Relaxed structures: AuGa2 on AlGaAs2(001)

The contact is strained to fit the semiconductor's face, in one or more orientations, and the learned potential PET-MAD chose the terminations. DFT then relaxed each cell, with the semiconductor's middle held.

A periodic cell with two interfaces (Al16As36Au16Ga48), relaxed in r2SCAN:
116
Lattice="8.0294 0 0 0 8.0294 0 -2.0051 -2.0222 38.8409" pbc="T T T"
As 2.007 0 0
As 6.022 0 0
As 2.007 4.015 0
As 6.022 4.015 0
Al 2.007 2.007 1.411
Al 6.022 2.007 1.411
Al 2.007 6.022 1.411
Al 6.022 6.022 1.411
As 0 2.007 2.822
As 4.015 2.007 2.822
As 0 6.022 2.822
As 4.015 6.022 2.822
Ga 0 0 4.245
Ga 4.015 0 4.245
Ga 0 4.015 4.245
Ga 4.015 4.015 4.245
As 2.007 -0.002 5.674
As 6.022 -0.002 5.674
As 2.007 4.013 5.674
As 6.022 4.013 5.674
Al 2.008 2.005 7.099
Al 6.022 2.005 7.099
Al 2.008 6.019 7.099
Al 6.022 6.019 7.099
As 0 2.003 8.524
As 4.015 2.003 8.524
As 0 6.018 8.524
As 4.015 6.018 8.524
Ga 0.001 -0.005 9.954
Ga 4.016 -0.005 9.954
Ga 0.001 4.01 9.954
Ga 4.016 4.01 9.954
As 2.009 -0.006 11.374
As 6.023 -0.006 11.374
As 2.009 4.009 11.374
As 6.023 4.009 11.374
Ga 2.009 2.001 12.79
Ga 6.024 2.001 12.79
Ga 2.009 6.016 12.79
Ga 6.024 6.016 12.79
Au 0.002 1.997 14.362
Au 4.016 1.997 14.362
Au 0.002 6.012 14.362
Au 4.016 6.012 14.362
Ga 2.009 1.995 16.036
Ga 6.024 1.995 16.036
Ga 2.009 6.01 16.036
Ga 6.024 6.01 16.036
Ga 0.001 -0.011 16.051
Ga 4.016 -0.011 16.051
Ga 0.001 4.004 16.051
Ga 4.016 4.004 16.051
Au 2.008 -0.013 17.73
Au 6.023 -0.013 17.73
Au 2.008 4.002 17.73
Au 6.023 4.002 17.73
Ga 0.001 -0.011 19.427
Ga 4.016 -0.011 19.427
Ga 2.009 1.995 19.426
Ga 6.024 1.995 19.426
Ga 0.001 4.004 19.427
Ga 4.016 4.004 19.427
Ga 2.009 6.009 19.426
Ga 6.024 6.009 19.426
Au 0.002 1.996 21.125
Au 4.017 1.996 21.124
Au 0.002 6.011 21.125
Au 4.017 6.011 21.125
Ga 0.003 -0.011 22.804
Ga 4.018 -0.011 22.804
Ga 2.01 1.995 22.816
Ga 6.024 1.995 22.816
Ga 0.003 4.003 22.804
Ga 4.018 4.003 22.804
Ga 2.01 6.01 22.816
Ga 6.024 6.01 22.816
Au 2.01 -0.012 24.483
Au 6.025 -0.012 24.483
Au 2.01 4.003 24.483
Au 6.025 4.003 24.483
Ga 2.011 1.996 26.055
Ga 6.025 1.996 26.055
Ga 2.011 6.01 26.055
Ga 6.025 6.01 26.055
As 0.003 1.995 27.471
As 4.018 1.995 27.472
As 0.003 6.01 27.471
As 4.018 6.01 27.472
Al 0.003 -0.012 28.885
Al 4.018 -0.012 28.886
Al 0.003 4.002 28.885
Al 4.018 4.002 28.886
As 2.01 -0.013 30.31
As 6.026 -0.013 30.31
As 2.01 4.002 30.31
As 6.026 4.002 30.31
Ga 2.011 1.994 31.737
Ga 6.025 1.994 31.737
Ga 2.011 6.009 31.737
Ga 6.025 6.009 31.737
As 0.003 1.993 33.163
As 4.018 1.993 33.164
As 0.003 6.008 33.163
As 4.018 6.008 33.164
Al 0.002 -0.015 34.585
Al 4.017 -0.015 34.585
Al 0.002 4 34.585
Al 4.017 4 34.585
As 2.01 -0.015 35.997
As 6.024 -0.015 35.997
As 2.01 4 35.997
As 6.024 4 35.997
Ga 2.01 1.993 37.419
Ga 6.024 1.993 37.419
Ga 2.01 6.007 37.419
Ga 6.024 6.007 37.419

A periodic cell with two interfaces (Al20As45Au20Ga62), relaxed in r2SCAN:
147
Lattice="4.0147 8.0294 0 -8.0294 4.0147 0 4.0055 1.9951 39.2555" pbc="T T T"
As -6.022 4.015 0
As -2.007 4.015 0
As 2.007 4.015 0
As -2.007 8.029 0
As 2.007 8.029 0
Al -2.007 2.007 1.411
Al -6.022 6.022 1.411
Al -2.007 6.022 1.411
Al 2.007 6.022 1.411
Al -2.007 10.037 1.411
As 0 2.007 2.822
As -4.015 6.022 2.822
As 0 6.022 2.822
As -4.015 10.037 2.822
As 0 10.037 2.822
Ga -4.015 4.015 4.245
Ga 0 4.015 4.245
Ga -4.015 8.029 4.245
Ga 0 8.029 4.245
Ga 4.015 8.029 4.245
As -6.021 4.003 5.677
As -2.013 3.999 5.667
As 2.007 4.012 5.657
As -2.001 8.039 5.667
As 2.006 8.035 5.677
Al -2.026 2.007 7.116
Al -6.03 6.024 7.073
Al -2.008 6.019 7.055
Al 2.015 6.013 7.073
Al -1.99 10.03 7.116
As 0.005 2.013 8.507
As -0.004 5.967 8.461
As -4.011 6.066 8.461
As -4.021 10.02 8.507
As 0 10.031 8.572
Ga -4.004 4.109 9.917
Ga -0.011 7.924 9.917
Ga 4.015 8.024 9.903
Ga -0.014 4.011 9.954
Ga -4.001 8.022 9.954
As 2.017 7.993 11.331
As -2.017 12.065 11.332
As -2.016 4.042 11.377
As 2.007 4.007 11.395
As -1.999 7.985 11.378
Ga 1.271 10.003 12.596
Ga -1.274 10.054 12.597
Ga 1.658 2.002 12.771
Ga 2.353 6.011 12.77
Ga -2.011 6.013 12.939
Au -0.652 2.292 14.14
Au -3.365 9.738 14.141
Au -4.215 5.312 14.197
Au 0.196 6.718 14.194
Ga 1.633 8.735 15.229
Ga -1.639 11.325 15.231
Ga -2.68 3.641 15.318
Ga -0.133 4.528 15.348
Ga -3.89 7.504 15.349
Ga -1.341 8.386 15.319
Ga 1.504 1.836 15.41
Ga 2.506 6.179 15.407
Au 4.01 8.023 16.598
Au 2.003 4.009 16.804
Au -2.012 6.016 16.772
Au -0.004 10.029 16.898
Ga 0.959 1.935 18.18
Ga -3.012 4.027 18.205
Ga -0.026 5.053 18.183
Ga 3.045 6.083 18.181
Ga -3.999 6.978 18.184
Ga -1.015 8.005 18.205
Ga 2.06 9.016 18.157
Ga -2.069 11.044 18.156
Au -0.979 3.03 19.615
Au -5.052 5.033 19.633
Au 1.027 6.999 19.633
Au -3.048 9.001 19.614
Ga -3.028 3.99 21.026
Ga -1 8.04 21.025
Ga 2.007 9.04 21.029
Ga -2.024 11.023 21.028
Ga 1.003 2.062 21.126
Ga 0.057 4.985 21.09
Ga 2.998 5.951 21.127
Ga -4.085 7.048 21.091
Au -2.014 6.015 22.427
Au 4.006 8.023 22.38
Au -0.008 10.031 22.424
Au 1.999 4.008 22.685
Ga -2.548 3.86 23.85
Ga 0.149 5.511 23.86
Ga -4.176 6.523 23.86
Ga -1.477 8.17 23.85
Ga 2.356 9.353 23.938
Ga -2.369 10.708 23.935
Ga 2.722 6.372 24.029
Ga 5.298 9.669 24.029
Au -0.333 3.353 25.123
Au 0.688 7.823 25.052
Au -3.688 8.677 25.129
Au -0.699 12.236 25.05
Ga -0.007 10.031 26.322
Ga -0.03 5.677 26.486
Ga -4.001 6.349 26.486
Ga 3.98 6.756 26.663
Ga 4.03 9.291 26.664
As 2.037 2.009 27.924
As -2.015 6.013 27.884
As 1.961 6.004 27.924
As -1.98 10.024 27.884
As 1.963 10.031 27.888
Al -2.019 3.994 29.314
Al 1.999 4.006 29.347
Al -2.013 8.032 29.313
Al 1.912 8.033 29.33
Al 6.1 8.007 29.327
As -0.017 4.01 30.741
As 4.014 4 30.74
As 4.006 8.019 30.672
As -0.045 8.025 30.78
As 0.027 12.028 30.78
Ga 4.01 6.029 32.135
Ga 4.003 10.009 32.135
Ga -4.02 6.018 32.176
Ga -0.012 6.005 32.176
Ga -0.009 10.026 32.195
As -2.016 6.01 33.596
As 2.008 6.011 33.579
As -2.028 10.03 33.589
As 2.011 10.02 33.589
As 6.004 10.024 33.579
Al 1.998 4.002 35
Al -2.016 8.017 35
Al 1.998 8.017 35
Al 6.013 8.017 35
Al 1.998 12.032 35
As -0.009 4.002 36.411
As 4.006 4.002 36.411
As -0.009 8.017 36.411
As 4.006 8.017 36.411
As -0.009 12.032 36.411
Ga -4.024 6.01 37.833
Ga -0.009 6.01 37.833
Ga 4.006 6.01 37.833
Ga -0.009 10.025 37.833
Ga 4.006 10.025 37.833

A periodic cell with two interfaces (Al24As48Au21Ga69), relaxed in r2SCAN:
162
Lattice="4.0147 4.0147 0 -12.0441 12.0441 0 6.4238 -2.8036 35.9418" pbc="T T T"
As -2.007 4.015 0
As 2.007 4.015 0
As -6.022 8.029 0
As -2.007 8.029 0
As -10.037 12.044 0
As -6.022 12.044 0
Al 2.007 2.007 1.411
Al -2.007 6.022 1.411
Al 2.007 6.022 1.411
Al -6.022 10.037 1.411
Al -2.007 10.037 1.411
Al -6.022 14.051 1.411
As 0 2.007 2.822
As -4.015 6.022 2.822
As 0 6.022 2.822
As -8.029 10.037 2.822
As -4.015 10.037 2.822
As -8.029 14.051 2.822
Ga 0 4.015 4.245
Ga 4.015 4.015 4.245
Ga -4.015 8.029 4.245
Ga 0 8.029 4.245
Ga -8.029 12.044 4.245
Ga -4.015 12.044 4.245
As -2.009 4.013 5.654
As 2.01 3.999 5.653
As -6.017 7.993 5.677
As -2.009 8.038 5.662
As -6.019 12.033 5.721
As -10.038 12.06 5.66
Al -2.011 6.03 7.046
Al 2.012 6.004 7.037
Al 2.026 2.011 7.09
Al -5.995 9.966 7.129
Al -2.025 10.011 7.124
Al -6.032 14.104 7.11
As -0.018 2.05 8.457
As -3.982 5.955 8.489
As 0.004 6.007 8.453
As -8.026 10.035 8.503
As 3.996 2.012 8.57
As -3.99 9.999 8.631
Ga -0.265 4.058 9.88
Ga 3.98 4.08 9.916
Ga 0.295 7.945 9.892
Ga -7.254 12 9.864
Ga -4.773 12.102 9.888
Ga -4.005 7.908 10.001
Au -1.986 3.92 11.794
Au -8.013 9.904 11.909
Ga 3.509 0.461 12.043
Ga 2.361 5.33 11.966
Ga -6.56 14.285 12.041
Au 0.957 0.767 12.109
Ga 0.667 3.331 12.138
Ga -2.389 6.493 12.076
Ga -0.734 8.517 12.135
Ga -5.454 9.596 12.097
Ga -3.504 11.322 12.075
Au -4.968 7.062 12.192
Ga -1.034 4.883 14.148
Ga 1.069 6.998 14.126
Ga -7.038 10.911 14.168
Ga -5.008 12.956 14.189
Au 4.486 1.379 14.308
Ga 1.932 1.85 14.289
Au 1.503 4.435 14.323
Ga 4.022 3.906 14.421
Au -1.457 7.432 14.391
Ga -1.904 9.999 14.413
Au -4.455 10.454 14.394
Ga -3.972 7.916 14.512
Au -1.978 3.916 16.422
Au -8.06 9.927 16.393
Ga 3.559 0.43 16.54
Ga 5.482 2.38 16.526
Ga 2.537 5.418 16.503
Ga -5.514 9.441 16.531
Au 1.041 0.911 16.608
Ga 0.572 3.485 16.587
Ga -2.456 6.46 16.611
Ga -0.486 8.398 16.635
Ga -3.542 11.435 16.645
Au -5.007 6.922 16.737
Ga -7.093 10.96 18.541
Ga -0.905 4.924 18.617
Ga 2.09 1.999 18.682
Au 4.565 1.412 18.811
Au 1.644 4.521 18.8
Ga 1.157 7.048 18.785
Au -4.586 10.368 18.806
Au -1.496 7.386 18.885
Ga -1.997 9.946 18.942
Ga -4.833 12.989 18.937
Ga 4.195 3.959 18.985
Ga -4.036 7.84 19.058
Ga -6.445 9.232 20.353
Ga -0.313 8.539 20.87
Ga 0.724 3.51 20.996
Au -1.793 4.137 20.984
Ga 2.717 5.547 20.977
Ga 3.772 0.079 21.077
Au 1.38 1.003 21.054
Au 5.988 2.228 21.085
Ga -3.492 11.052 21.081
Ga -2.411 6.934 21.387
Au -0.991 11.052 21.413
Au -5.899 11.393 21.67
Ga -5.497 9.102 22.985
Ga -1.607 9.126 23.109
Ga 2.357 1.972 23.248
Ga -1.621 5.241 23.245
Ga 6.467 1.285 23.324
Ga 2.404 4.508 23.286
As -3.483 13.266 24.547
As 4.381 1.264 24.601
As 0.408 5.231 24.592
As 4.403 5.228 24.597
As -3.59 9.236 24.569
As 0.363 9.203 24.631
Al 4.439 -0.779 25.982
Al 0.329 3.214 26.013
Al 4.45 3.252 26.041
Al -3.62 7.228 26.003
Al 0.405 7.212 26.049
Al -3.586 11.261 25.981
As 2.389 3.226 27.404
As 6.462 3.217 27.43
As -1.621 7.225 27.432
As -5.598 11.264 27.399
As -1.604 11.256 27.425
As 2.389 7.227 27.476
Ga 2.419 1.225 28.836
Ga 6.438 1.214 28.848
Ga -1.611 9.243 28.843
Ga -5.616 9.255 28.836
Ga -1.619 5.23 28.868
Ga 2.405 5.203 28.861
As 4.424 1.213 30.267
As 8.441 1.212 30.271
As 0.396 5.225 30.28
As 4.425 5.222 30.27
As -3.616 9.243 30.269
As 0.387 9.242 30.279
Al 4.416 -0.796 31.686
Al 0.402 3.218 31.686
Al 4.416 3.218 31.686
Al -3.613 7.233 31.686
Al 0.402 7.233 31.686
Al -3.613 11.248 31.686
As 6.424 -0.796 33.097
As 2.409 3.218 33.097
As 6.424 3.218 33.097
As -1.606 7.233 33.097
As 2.409 7.233 33.097
As -1.606 11.248 33.097
Ga 2.409 1.211 34.52
Ga 6.424 1.211 34.52
Ga -1.606 5.226 34.52
Ga 2.409 5.226 34.52
Ga -5.62 9.24 34.52
Ga -1.606 9.241 34.52

A periodic cell with two interfaces (Al24As50Au24Ga72), relaxed in r2SCAN:
170
Lattice="8.0294 0 0 0 12.0441 0 4.0077 -4.4643 37.0997" pbc="T T T"
As 2.007 0 0
As 6.022 0 0
As 2.007 4.015 0
As 6.022 4.015 0
As 2.007 8.029 0
As 6.022 8.029 0
Al 2.007 2.007 1.411
Al 6.022 2.007 1.411
Al 2.007 6.022 1.411
Al 6.022 6.022 1.411
Al 2.007 10.037 1.411
Al 6.022 10.037 1.411
As 4.015 2.007 2.822
As 8.029 2.007 2.822
As 4.015 6.022 2.822
As 8.029 6.022 2.822
As 4.015 10.037 2.822
As 8.029 10.037 2.822
Ga 4.015 0 4.245
Ga 8.029 0 4.245
Ga 4.015 4.015 4.245
Ga 8.029 4.015 4.245
Ga 4.015 8.029 4.245
Ga 8.029 8.029 4.245
As 2.007 3.995 5.65
As 6.022 3.994 5.647
As 2.007 -0.047 5.667
As 6.022 -0.022 5.699
As 2.007 7.996 5.666
As 6.022 7.975 5.693
Al 2.007 1.972 7.049
Al 6.021 2.022 7.096
Al 6.021 5.941 7.125
Al 2.007 5.988 7.086
Al 2.007 9.983 7.094
Al 6.022 9.982 7.103
As 3.998 2.04 8.479
As 8.044 2.04 8.478
As 4.001 5.869 8.53
As 8.043 5.87 8.529
As 4.006 9.945 8.543
As 8.036 9.945 8.543
Ga 3.996 -0.005 9.809
Ga 8.047 -0.005 9.809
Ga 3.996 7.88 9.909
Ga 8.045 7.879 9.909
Ga 3.289 3.911 9.989
Ga 8.752 3.912 9.989
As 6.021 0.265 11.133
As 2.006 0.255 11.193
As 2.006 7.61 11.326
As 6.02 7.645 11.292
Ga 6.018 2.374 12.395
Ga 2.004 2.337 12.506
Au 3.992 3.941 12.511
Au 8.045 3.941 12.509
Ga 6.018 5.515 12.501
Ga 2.003 5.619 12.814
Ga 6.018 -0.518 13.407
Ga 2.003 -0.553 13.47
Ga 2.003 8.612 13.505
Ga 6.019 8.502 13.551
Au 4.043 10.006 13.866
Au 7.994 10.007 13.866
Ga 4.087 5.489 14.654
Ga 7.948 5.489 14.652
Au 6.015 1.525 14.95
Au 2.001 1.473 15.077
Ga 3.996 3.018 15.171
Ga 8.034 3.018 15.169
Ga 4.032 -0.025 15.424
Ga 7.999 -0.024 15.424
Au 2.002 6.802 15.397
Au 6.018 6.842 15.573
Ga 3.98 8.361 15.825
Ga 8.054 8.362 15.825
Ga 6.015 2.846 17.208
Ga 2 2.87 17.268
Ga 2 -0.026 17.448
Ga 6.015 -0.011 17.394
Au 8.016 4.481 17.45
Au 4.014 -1.666 17.483
Au 8.015 -1.666 17.483
Au 4.014 4.479 17.453
Ga 6.015 8.737 17.768
Ga 2.001 8.752 17.763
Ga 2.001 6.036 17.909
Ga 6.014 5.995 18.015
Au 6.015 1.502 19.496
Au 10.029 1.514 19.546
Ga 4.006 -0.163 19.676
Ga 8.024 -0.164 19.677
Ga 4.015 3.132 19.733
Ga 8.015 3.133 19.73
Ga 3.994 5.869 19.849
Ga 8.036 5.869 19.848
Ga 4.01 9.142 19.93
Ga 8.02 9.142 19.93
Au 6.015 7.527 20.126
Au 10.03 7.525 20.097
Ga 6.016 2.887 21.794
Ga 10.03 2.895 21.834
Ga 6.016 0.205 21.852
Ga 10.03 0.202 21.887
Au 4.01 -1.425 22.131
Au 8.021 -1.426 22.132
Au 4.011 4.545 22.132
Au 8.021 4.545 22.131
Ga 10.03 6.248 22.445
Ga 6.015 8.929 22.383
Ga 10.03 8.926 22.364
Ga 6.016 6.247 22.462
Au 4.015 1.566 23.114
Au 8.016 1.567 23.114
Ga 4.005 9.038 24.341
Ga 8.027 9.037 24.342
Ga 4.008 6.11 24.403
Ga 8.024 6.11 24.403
Ga 4.003 -0.426 24.639
Ga 8.027 -0.425 24.639
Ga 4.004 3.539 24.649
Ga 8.027 3.54 24.649
Au 6.016 7.588 25.132
Au 10.031 7.588 25.136
As 6.015 -0.435 25.985
As 10.03 -0.435 25.995
As 6.016 3.555 25.988
As 10.03 3.563 26
Al 6.015 -2.697 27.025
Al 10.03 -2.699 27.027
Al 6.015 5.82 27.024
Al 10.03 5.826 27.031
Al 6.015 1.556 27.355
Al 10.03 1.559 27.36
As 4.008 -2.536 28.501
As 8.022 -2.536 28.501
As 4.009 5.655 28.504
As 8.021 5.655 28.504
As 4.009 1.561 28.713
As 8.021 1.561 28.713
Ga 4.008 -0.536 29.99
Ga 8.022 -0.536 29.99
Ga 4.009 3.656 29.992
Ga 8.022 3.656 29.992
Ga 4.009 7.581 30.01
Ga 8.021 7.581 30.01
As 6.015 -0.476 31.419
As 10.03 -0.476 31.418
As 6.015 3.592 31.42
As 10.03 3.592 31.419
As 6.015 7.581 31.434
As 10.03 7.581 31.432
Al 6.015 -2.457 32.844
Al 10.03 -2.457 32.844
Al 6.015 1.558 32.844
Al 10.03 1.558 32.844
Al 6.015 5.572 32.844
Al 10.03 5.572 32.844
As 4.008 -2.457 34.255
As 8.022 -2.457 34.255
As 4.008 1.558 34.255
As 8.022 1.558 34.255
As 4.008 5.572 34.255
As 8.022 5.572 34.255
Ga 4.008 -0.45 35.678
Ga 8.022 -0.45 35.678
Ga 4.008 3.565 35.678
Ga 8.022 3.565 35.678
Ga 4.008 7.58 35.678
Ga 8.022 7.58 35.678
